Relaxed structures: Fm-3m YB12(111) on Fm-3m Cu(111)

1 cell of YB12(111) on 4 of Cu(111), with [1-10] along [10-1]; the film is strained by −4.7% and −4.7% in the plane and +0.4% along its normal. The learned potential PET-MAD placed the film on the substrate, for up to three pairs of terminations. DFT then relaxed up to 6 Å on each side of the interface, with the rest of the substrate held and the rest of the film rigid, and the same atoms of each slab alone.

The interface (36 B, 24 Cu and 3 Y atoms), relaxed in r2SCAN+rVV10:
63
Lattice="5.0479 0 0 -2.5239 4.3716 0 0 0 38.4" pbc="T T F"
Cu 1.262 0.724 7.457
Cu 3.787 0.724 7.457
Cu 0.001 2.909 7.457
Cu 2.525 2.909 7.457
Cu 0 1.452 9.485
Cu 2.524 1.452 9.485
Cu -1.262 3.638 9.485
Cu 1.262 3.638 9.485
Cu 0.005 0.002 11.518
Cu 2.529 0.002 11.518
Cu -1.257 2.188 11.518
Cu 1.267 2.188 11.518
Cu 1.276 0.734 13.573
Cu 3.8 0.728 13.566
Cu 0.016 2.913 13.566
Cu 2.539 2.915 13.558
Cu 0.004 1.458 15.644
Cu 2.55 1.47 15.626
Cu -1.248 3.644 15.614
Cu 1.288 3.643 15.614
Cu 0.023 4.37 17.613
Cu 0.015 0.002 17.702
Cu -1.253 2.224 17.732
Cu 1.249 2.194 17.661
B 1.458 0.638 19.31
B 2.355 2.063 19.384
B 1.511 3.524 19.455
B -0.166 3.541 19.551
B -0.19 0.601 19.707
B -1.057 2.029 19.824
B 2.597 2.949 20.915
B 0.969 0.137 20.988
B -0.738 3.032 21.12
Y 3.441 0.557 21.797
B 1.824 2.527 22.436
B 0.956 1.037 22.457
B 0.095 2.534 22.499
B 0.094 0.55 23.93
B 1.798 0.551 23.931
B -0.762 2.025 23.929
B 2.648 2.03 23.927
B 0.089 3.503 23.932
B 1.795 3.507 23.93
B 0.08 1.53 25.388
B 1.81 1.531 25.39
B 0.944 3.028 25.391
Y -1.58 3.485 26.1
B 2.605 1.073 26.805
B 4.332 1.073 26.801
B 0.945 3.947 26.806
B 0.124 0.57 28.253
B 1.758 0.57 28.255
B -0.729 2.048 28.259
B 2.608 2.047 28.265
B 0.088 3.463 28.258
B 1.792 3.463 28.265
B 2.62 0.084 29.71
B 4.316 0.091 29.714
B 3.466 1.554 29.719
Y 0.941 2.033 30.441
B 3.469 2.578 31.025
B -0.786 3.949 31.021
B 2.676 3.95 31.02

The strained slab of Fm-3m YB12(111) alone (36 B and 3 Y atoms), relaxed in r2SCAN+rVV10:
39
Lattice="5.0479 0 0 -2.5239 4.3716 0 0 0 25.6" pbc="T T F"
B 1.416 0.797 6.915
B 2.249 2.223 6.918
B -0.24 0.735 7.216
B 1.44 3.681 7.183
B -1.159 2.192 7.309
B -0.26 3.758 7.29
B 0.947 0.165 8.572
B 2.56 2.981 8.562
B -0.768 3.021 8.754
Y 3.43 0.597 9.432
B 0.941 1.045 10.086
B 0.063 2.539 10.139
B 1.796 2.542 10.079
B 0.072 0.567 11.567
B 1.776 0.567 11.567
B -0.784 2.042 11.565
B 2.626 2.046 11.563
B 0.067 3.519 11.569
B 1.773 3.524 11.566
B 0.058 1.546 13.024
B 1.788 1.547 13.026
B 0.922 3.044 13.027
Y -1.602 3.502 13.736
B 2.583 1.09 14.441
B 4.31 1.089 14.437
B 0.923 3.963 14.442
B 0.102 0.587 15.889
B 1.736 0.587 15.891
B -0.751 2.065 15.896
B 2.586 2.064 15.901
B 0.066 3.48 15.894
B 1.77 3.48 15.901
B 2.599 0.101 17.346
B 4.294 0.107 17.35
B 3.444 1.57 17.355
Y 0.919 2.049 18.077
B 3.447 2.595 18.661
B -0.808 3.966 18.657
B 2.655 3.966 18.656

The interface (36 B, 24 Cu and 3 Y atoms), relaxed in r2SCAN+rVV10:
63
Lattice="5.0479 0 0 -2.5239 4.3716 0 0 0 38.4" pbc="T T F"
Cu 1.262 0.724 7.341
Cu 3.787 0.724 7.341
Cu 0.001 2.909 7.341
Cu 2.525 2.909 7.341
Cu 0 1.452 9.368
Cu 2.524 1.452 9.368
Cu -1.262 3.638 9.368
Cu 1.262 3.638 9.368
Cu 0.005 0.002 11.401
Cu 2.529 0.002 11.401
Cu -1.257 2.188 11.401
Cu 1.267 2.188 11.401
Cu 3.802 0.734 13.445
Cu 0.01 2.909 13.445
Cu 2.544 2.91 13.44
Cu 1.278 0.727 13.455
Cu 0.021 1.454 15.53
Cu 2.563 1.457 15.518
Cu -1.234 3.623 15.519
Cu 1.29 3.636 15.453
Cu 1.317 2.166 17.516
Cu -2.468 4.35 17.516
Cu 0.041 4.36 17.509
Cu -1.204 2.163 17.781
B 3.81 0.263 19.256
B 0.427 3.146 19.258
B 2.132 3.154 19.267
Y 1.279 0.735 20.041
B 3.807 1.193 20.691
B -0.38 2.684 20.693
B 2.945 2.684 20.704
B -0.395 0.715 22.156
B 2.944 0.718 22.152
B 0.46 2.195 22.161
B 2.091 2.196 22.168
B -2.103 3.673 22.166
B -0.398 3.672 22.154
B -0.386 1.694 23.621
B 2.93 1.692 23.623
B -1.249 3.197 23.626
Y 1.275 3.648 24.346
B 0.41 1.232 25.056
B 2.138 1.235 25.053
B -1.247 4.108 25.058
B 2.979 0.735 26.512
B 4.617 0.73 26.514
B 0.42 2.208 26.518
B 2.125 2.212 26.515
B -0.395 3.627 26.516
B 2.949 3.627 26.516
B 0.416 0.24 27.945
B 2.146 0.248 27.991
B 1.284 1.736 27.995
Y -1.249 2.192 28.639
B 2.115 4.135 29.316
B 1.312 2.633 29.47
B 0.413 4.197 29.466
B 4.276 0.595 30.776
B 2.659 3.402 30.77
B -0.684 3.494 30.839
B 0.158 2.018 30.852
B 2.64 0.55 31.141
B 1.798 2.012 31.141

The strained slab of Fm-3m YB12(111) alone (36 B and 3 Y atoms), relaxed in r2SCAN+rVV10:
39
Lattice="5.0479 0 0 -2.5239 4.3716 0 0 0 25.6" pbc="T T F"
B 3.815 0.18 6.931
B 0.499 3.176 6.94
B 2.079 3.186 6.898
Y 1.283 0.734 7.452
B 3.796 1.205 8.226
B -0.392 2.678 8.239
B 2.959 2.673 8.207
B -0.361 0.714 9.652
B 2.974 0.705 9.694
B 0.486 2.181 9.675
B 2.117 2.18 9.669
B -2.068 3.669 9.653
B -0.368 3.662 9.696
B -0.375 1.688 11.131
B 2.939 1.693 11.142
B -1.249 3.194 11.142
Y 1.281 3.646 11.867
B 0.417 1.23 12.577
B 2.145 1.233 12.574
B -1.241 4.106 12.579
B 2.985 0.732 14.033
B 4.623 0.728 14.035
B 0.426 2.206 14.038
B 2.132 2.21 14.036
B -2.093 3.625 14.037
B -0.389 3.625 14.037
B 0.422 0.238 15.466
B 2.152 0.246 15.512
B 1.291 1.734 15.516
Y -1.243 2.19 16.16
B 2.122 4.133 16.837
B 1.318 2.631 16.991
B 0.419 4.195 16.987
B 4.282 0.593 18.297
B 2.665 3.4 18.29
B 0.164 2.016 18.373
B -0.678 3.492 18.359
B 2.646 0.548 18.662
B 1.804 2.01 18.662
